Relaxed structures from a DFT study of the aqueous equilibrium [Ru(C6H5O2)(H2O)4]²⁺ ⇌ [Ru(C6H4O2)(H2O)4]⁺ + H⁺; ligand, in any protonation state: catecholate

They can include metastable forms and fragments. Learned potentials proposed many of the starting structures.

A dissolved species (6 C, 15 H, 7 O and 1 Ru atoms, charge +2, doublet), relaxed in B3LYP-D4 in a continuum of water:
29
pbc="F F F"
Ru 0.77 -0.668 1.261
O 0.601 -0.112 -0.581
C -0.35 0.559 -1.238
C -1.459 1.21 -0.667
C -2.373 1.881 -1.482
C -2.193 1.914 -2.871
C -1.093 1.276 -3.456
C -0.177 0.605 -2.65
O 0.897 -0.019 -3.203
H -1.598 1.195 0.412
H -3.23 2.383 -1.028
H -2.911 2.439 -3.506
H -0.937 1.294 -4.537
O -1.256 -1.162 1.451
O 0.428 1.251 1.997
O 1.107 -1.324 3.231
O 1.168 -2.616 0.611
O 2.816 -0.21 1.139
H 1.636 -2.133 3.335
H 1.995 -2.707 0.105
H 1.131 1.576 2.587
H -1.405 -2.037 1.852
H 3.028 0.405 0.413
H 1.41 -0.423 -2.479
H -0.408 1.374 2.48
H 0.32 -1.434 3.792
H 0.472 -2.996 0.046
H -1.783 -0.538 1.98
H 3.393 -0.982 1.005

A dissolved species (6 C, 13 H, 6 O and 1 Ru atoms, charge +2, doublet), relaxed in B3LYP-D4 in a continuum of water:
26
pbc="F F F"
Ru 1.145 0.31 0.781
O -0.434 -1.059 0.634
C -1.28 -0.703 -0.418
C -2.448 -1.385 -0.722
C -3.195 -0.962 -1.829
C -2.758 0.119 -2.607
C -1.58 0.799 -2.287
C -0.829 0.394 -1.174
O 0.298 1.031 -0.796
H -2.764 -2.229 -0.104
H -4.12 -1.484 -2.084
H -3.344 0.439 -3.471
H -1.232 1.648 -2.879
O 2.056 -0.459 2.517
O 0.016 1.55 1.978
O 2.277 -0.962 -0.38
O 2.636 1.779 0.756
H 2.998 -0.256 2.651
H -0.593 1.105 2.595
H 3.534 1.445 0.934
H 3.24 -0.827 -0.355
H 1.948 -1.41 2.693
H 0.516 2.204 2.498
H 2.694 2.247 -0.095
H 2.119 -1.913 -0.242
H -0.9 -1.422 1.408

A dissolved species (6 C, 15 H, 7 O and 1 Ru atoms, charge +2, doublet), relaxed in B3LYP-D4 in a continuum of water:
29
pbc="F F F"
Ru -0.849 -1.044 -1.032
O 0.415 -0.773 0.41
C 0.983 0.232 1.081
C 1.986 -0.13 2.011
C 2.656 0.818 2.777
C 2.339 2.175 2.636
C 1.351 2.561 1.729
C 0.676 1.614 0.957
O -0.295 2.012 0.066
H 2.217 -1.194 2.104
H 3.426 0.499 3.484
H 2.856 2.933 3.229
H 1.088 3.616 1.604
O -2.268 0.198 -0.13
O -2.168 -1.495 -2.593
O 0.544 -2.35 -1.906
O -0.069 0.541 -2.161
O -1.629 -2.692 0.011
H -0.413 2.976 0.093
H -3.061 0.35 -0.672
H -1.849 1.076 0.021
H -2.587 -2.373 -2.569
H -2.874 -0.853 -2.78
H 1.147 -1.918 -2.537
H 0.142 -3.092 -2.391
H -0.583 0.74 -2.962
H -0.099 1.349 -1.599
H -2.13 -2.451 0.81
H -0.95 -3.323 0.308

A dissolved species (6 C, 13 H, 6 O and 1 Ru atoms, charge +2, doublet), relaxed in B3LYP-D4 in a continuum of water:
26
pbc="F F F"
Ru 0.407 -1.069 0.843
O 0.232 1.018 0.786
C -0.225 1.428 -0.468
C -0.373 2.758 -0.831
C -0.883 3.046 -2.104
C -1.239 2.008 -2.976
C -1.081 0.672 -2.598
C -0.559 0.368 -1.332
O -0.353 -0.899 -0.924
H -0.095 3.549 -0.132
H -1.006 4.087 -2.41
H -1.641 2.242 -3.964
H -1.345 -0.147 -3.271
O 0.505 -3.155 0.704
O -1.478 -1.157 1.671
O 1.266 -1.249 2.757
O 2.309 -0.958 0.053
H 0.885 1.621 1.184
H -0.03 -3.512 -0.028
H 0.204 -3.625 1.502
H -1.714 -0.424 2.269
H -1.707 -1.983 2.133
H 1.129 -2.087 3.232
H 1.089 -0.535 3.394
H 2.861 -0.229 0.387
H 2.841 -1.771 0.124

A dissolved species (6 C, 15 H, 7 O and 1 Ru atoms, charge +2, doublet), relaxed in B3LYP-D4 in a continuum of water:
29
pbc="F F F"
Ru -1.014 -1.097 -0.624
O -0.168 -0.158 0.837
C 0.817 0.746 0.861
C 1.726 1.012 -0.179
C 2.724 1.974 -0.009
C 2.826 2.682 1.196
C 1.931 2.43 2.242
C 0.934 1.47 2.079
O 0.056 1.215 3.085
H 1.656 0.455 -1.112
H 3.427 2.169 -0.821
H 3.608 3.434 1.326
H 1.997 2.973 3.187
O -2.03 -2.182 -2.113
O -1.207 -2.758 0.649
O 0.774 -1.892 -1.332
O -0.869 0.538 -1.923
O -2.866 -0.396 0.036
H -2.106 -2.885 1.001
H 1.051 -1.588 -2.215
H -1.692 0.716 -2.411
H -2.976 0.57 -0.024
H -2.958 -2.409 -1.93
H -0.553 0.518 2.777
H -2.009 -1.803 -3.009
H -0.626 -2.706 1.429
H -3.07 -0.629 0.959
H 0.787 -2.865 -1.364
H -0.172 0.466 -2.598

A dissolved species (6 C, 13 H, 6 O and 1 Ru atoms, charge +2, doublet), relaxed in B3LYP-D4 in a continuum of water:
26
pbc="F F F"
Ru 0.064 0.72 1.225
O -1.329 0.109 0.035
C -0.892 -0.54 -1.061
C -1.77 -1.032 -2.039
C -1.253 -1.669 -3.17
C 0.13 -1.822 -3.337
C 1.018 -1.346 -2.363
C 0.492 -0.718 -1.245
O 1.272 -0.24 -0.191
H -2.844 -0.897 -1.9
H -1.938 -2.047 -3.932
H 0.524 -2.318 -4.227
H 2.1 -1.459 -2.467
O 1.586 1.411 2.504
O -0.013 -1.056 2.266
O -1.31 1.624 2.519
O 0.189 2.499 0.188
H -0.081 3.292 0.684
H 0.796 -1.598 2.232
H 1.337 1.61 3.424
H -1.178 1.415 3.461
H 2.407 0.892 2.543
H 1.057 2.696 -0.207
H -0.276 -0.999 3.202
H -2.232 1.379 2.323
H 2.146 0.093 -0.465

A dissolved species (6 C, 15 H, 7 O and 1 Ru atoms, charge +2, doublet), relaxed in B3LYP-D4 in a continuum of water:
29
pbc="F F F"
Ru -0.362 1.675 0.882
O 0.656 -0.219 0.747
C 0.732 -1.189 -0.248
C 1.978 -1.635 -0.686
C 2.063 -2.635 -1.657
C 0.893 -3.18 -2.194
C -0.354 -2.726 -1.76
C -0.447 -1.732 -0.782
O -1.658 -1.257 -0.345
H 2.877 -1.194 -0.248
H 3.043 -2.984 -1.99
H 0.945 -3.961 -2.955
H -1.278 -3.141 -2.171
O 0.525 1.916 2.772
O 1.31 2.563 0.062
O -1.167 1.459 -1.048
O -1.942 0.581 1.638
O -1.237 3.341 1.187
H 1.476 -0.214 1.272
H -2.391 -1.77 -0.724
H 0.508 1.114 3.324
H 0.085 2.605 3.302
H 1.802 3.16 0.653
H 1.173 3.043 -0.774
H -1.771 2.168 -1.329
H -1.672 0.623 -1.121
H -1.831 0.304 2.565
H -2.028 -0.242 1.098
H -1.927 3.529 0.529

A dissolved species (6 C, 15 H, 7 O and 1 Ru atoms, charge +2, doublet), relaxed in B3LYP-D4 in a continuum of water:
29
pbc="F F F"
Ru -1.156 -0.951 -0.632
O -0.194 -0.099 0.81
C 0.844 0.741 0.833
C 1.578 1.196 -0.278
C 2.647 2.076 -0.099
C 2.999 2.512 1.185
C 2.282 2.069 2.302
C 1.214 1.191 2.132
O 0.51 0.75 3.208
H 1.314 0.855 -1.277
H 3.21 2.421 -0.97
H 3.836 3.201 1.321
H 2.545 2.398 3.31
O -2.306 -1.927 -2.099
O -1.169 -2.721 0.497
O 0.59 -1.606 -1.562
O -1.206 0.778 -1.81
O -2.959 -0.354 0.248
H -1.942 -2.824 1.081
H 0.793 -1.184 -2.416
H -2.095 0.985 -2.15
H -3.007 0.6 0.436
H -1.877 -2.065 -2.961
H -0.186 0.151 2.88
H -2.697 -2.781 -1.845
H -0.392 -2.81 1.077
H -3.169 -0.797 1.089
H 0.618 -2.566 -1.722
H -0.624 0.76 -2.591

A dissolved species with 12 outer waters (6 C, 37 H, 18 O and 1 Ru atoms, charge +2, doublet), relaxed in B3LYP-D4 in a continuum of water:
62
pbc="F F F"
Ru 0.324 -0.666 -0.286
O 0.219 1.391 -0.499
C -0.326 1.742 -1.708
C -0.424 3.055 -2.16
C -1.053 3.304 -3.389
C -1.573 2.244 -4.141
C -1.459 0.925 -3.688
C -0.825 0.661 -2.468
O -0.653 -0.589 -1.991
H -0.01 3.867 -1.558
H -1.136 4.33 -3.753
H -2.066 2.443 -5.096
H -1.849 0.088 -4.273
O 0.338 -2.78 -0.285
O -1.381 -0.623 0.8
O 1.349 -0.723 1.547
O 2.122 -0.644 -1.276
H 0.917 2.04 -0.05
H -0.466 -3.114 -0.761
H 0.338 -3.134 0.647
H -1.706 0.252 1.149
H -2.127 -1.29 0.687
H 1.133 -1.552 2.037
H 1.102 0.05 2.125
H 2.808 -0.03 -0.883
H 2.529 -1.544 -1.405
O 1.911 2.718 0.736
H 1.616 2.408 1.623
H 2.71 2.178 0.512
O -1.998 1.715 1.883
H -2.707 1.681 2.543
H -2.283 2.393 1.215
O 5.183 2.348 -2.198
H 5.839 1.804 -2.663
H 5.678 3.129 -1.904
O -3.195 -2.478 0.572
H -2.876 -2.998 1.342
H -2.841 -2.908 -0.234
O 3.863 1.062 -0.215
H 4.497 0.66 0.399
H 4.406 1.518 -0.911
O -2.091 -3.337 2.98
H -2.437 -4.003 3.594
H -2.138 -2.471 3.459
O 0.586 1.496 2.826
H -0.357 1.649 2.571
H 0.63 1.598 3.788
O 2.772 -3.213 -1.555
H 3.455 -3.561 -0.961
H 1.923 -3.348 -1.08
O 0.524 -3.226 2.317
H -0.401 -3.361 2.652
H 1.064 -3.936 2.695
O -1.932 -0.862 4.12
H -2.769 -0.401 4.29
H -1.5 -0.336 3.427
O -1.857 -3.042 -1.814
H -1.919 -3.617 -2.591
H -1.594 -2.151 -2.141
O -2.846 3.456 -0.011
H -2.738 4.391 0.225
H -2.303 3.343 -0.811

A dissolved species with 12 outer waters (6 C, 37 H, 18 O and 1 Ru atoms, charge +2, doublet), relaxed in B3LYP-D4 in a continuum of water:
62
pbc="F F F"
Ru 0.162 0.587 0.281
O -1.408 -0.758 0.114
C -2.301 -0.354 -0.849
C -3.507 -1.004 -1.096
C -4.325 -0.541 -2.137
C -3.926 0.553 -2.912
C -2.715 1.207 -2.652
C -1.894 0.76 -1.61
O -0.722 1.361 -1.299
H -3.8 -1.856 -0.477
H -5.274 -1.042 -2.339
H -4.564 0.909 -3.724
H -2.399 2.069 -3.244
O 1.034 -0.269 1.974
O -1.014 1.746 1.501
O 1.29 -0.63 -0.905
O 1.698 2.053 0.341
H 2.01 -0.118 2.018
H -1.382 1.293 2.314
H 2.445 1.72 0.898
H 2.28 -0.476 -0.931
H 0.862 -1.247 2.074
H -0.593 2.607 1.771
H 2.122 2.238 -0.547
H 1.113 -1.608 -0.803
H -1.807 -1.231 0.97
O 0.778 1.994 -3.478
H 0.797 1.197 -4.029
H 0.203 1.762 -2.707
O 0.667 -3.2 -0.608
H -0.143 -3.336 -1.169
H 1.319 -3.846 -0.922
O 0.379 3.996 1.823
H 1.047 3.515 1.287
H 0.805 4.153 2.68
O 3.864 -0.039 -0.975
H 3.759 0.819 -1.444
H 4.492 -0.59 -1.503
O 0.396 -2.852 2.076
H 0.498 -3.115 1.126
H 0.899 -3.494 2.599
O 2.955 2.359 -1.979
H 2.223 2.253 -2.648
H 3.388 3.204 -2.172
O -1.548 -3.494 -2.151
H -2.119 -2.71 -2.084
H -1.325 -3.554 -3.094
O -4.453 1.434 4.281
H -4.441 2.336 4.639
H -4.909 0.909 4.959
O 5.613 -1.563 -2.433
H 5.219 -2.377 -2.785
H 6.375 -1.867 -1.914
O -2.15 -1.855 2.212
H -1.308 -2.345 2.36
H -2.121 -1.085 2.834
O 3.561 0.565 1.633
H 4.327 0.769 2.189
H 3.899 0.261 0.755
O -2.01 0.482 3.61
H -1.431 0.503 4.388
H -2.888 0.837 3.91

A dissolved species with 12 outer waters (6 C, 39 H, 19 O and 1 Ru atoms, charge +2, doublet), relaxed in B3LYP-D4 in a continuum of water:
65
pbc="F F F"
Ru -0.231 0.457 -0.31
O -1.212 0.631 -1.986
C -0.78 1.311 -3.07
C -0.68 2.71 -3.093
C -0.272 3.38 -4.249
C 0.043 2.65 -5.402
C -0.062 1.255 -5.397
C -0.474 0.581 -4.243
O -0.577 -0.776 -4.276
H -0.928 3.261 -2.183
H -0.2 4.47 -4.249
H 0.365 3.164 -6.31
H 0.172 0.671 -6.29
O -1.803 -0.875 0.23
O -1.243 2.077 0.504
O 0.735 0.179 1.55
O 0.786 -1.213 -0.985
O 1.345 1.707 -0.911
H 1.705 -0.037 1.476
H 1.656 -1.006 -1.423
H -0.755 2.472 1.275
H -1.482 -1.422 0.997
H 1.662 2.375 -0.24
H -0.911 -1.14 -3.428
H -2.129 1.791 0.859
H 0.311 -0.595 2.017
H 0.204 -1.786 -1.552
H -2.571 -0.358 0.586
H 2.13 1.163 -1.172
O -1.295 -2.393 -2.111
H -1.476 -3.343 -2.181
H -1.796 -2.064 -1.337
O 2.21 3.53 0.842
H 2.048 4.425 0.508
H 1.573 3.41 1.583
O 3.15 -0.198 -1.477
H 3.484 -0.4 -0.577
H 3.902 -0.273 -2.113
O 0.302 2.692 2.612
H 0.532 1.738 2.585
H 0.01 2.89 3.515
O -2.012 -2.152 4.592
H -2.697 -2.869 4.602
H -1.565 -2.204 5.451
O 3.253 -0.731 1.245
H 2.941 -1.664 1.294
H 3.92 -0.629 1.94
O 5.151 -0.36 -3.33
H 5.794 0.363 -3.259
H 5.687 -1.168 -3.278
O -3.055 0.356 4.019
H -2.681 -0.532 4.234
H -2.418 0.991 4.379
O 1.703 -3.012 1.039
H 1.331 -2.513 0.281
H 1.985 -3.865 0.674
O -0.57 -1.988 2.321
H 0.101 -2.674 2.139
H -1.011 -2.166 3.189
O -3.919 -4.101 4.583
H -4.631 -3.911 3.951
H -3.569 -4.962 4.303
O -3.45 0.875 1.413
H -4.374 1.117 1.254
H -3.359 0.685 2.388
